Relaxed crystal structures

Ba3LaV4O12 (Im-3m), relaxed in r2SCAN:
{"group": "Im-3m", "cell": {"a": 7.849}, "sites": [["La", "2a", 0, 0, 0], ["Ba", "6b", 0, 0.5, 0.5], ["V", "8c", 0.25, 0.25, 0.25], ["O", "24h", 0, 0.245, 0.245]]}

PdVO2 (R-3m), relaxed in r2SCAN:
{"group": "R-3m", "cell": {"a": 2.912, "c": 18.504}, "sites": [["Pd", "3a", 0, 0, 0], ["V", "3b", 0, 0, 0.5], ["O", "6c", 0, 0, 0.1096]]}

Ca3LaV4O12 (Im-3), relaxed in r2SCAN:
{"group": "Im-3", "cell": {"a": 7.6}, "sites": [["La", "2a", 0, 0, 0], ["Ca", "6b", 0, 0.5, 0.5], ["V", "8c", 0.25, 0.25, 0.25], ["O", "24g", 0, 0.2758, 0.2182]]}

KV4O8 (I4/m), relaxed in HSE06:
{"group": "I4/m", "cell": {"a": 9.801, "c": 3.02}, "sites": [["K", "2a", 0, 0, 0], ["V", "8h", 0.1588, 0.3411, 0], ["O", "8h", 0.034, 0.6677, 0], ["O", "8h", 0.2978, 0.6574, 0]]}
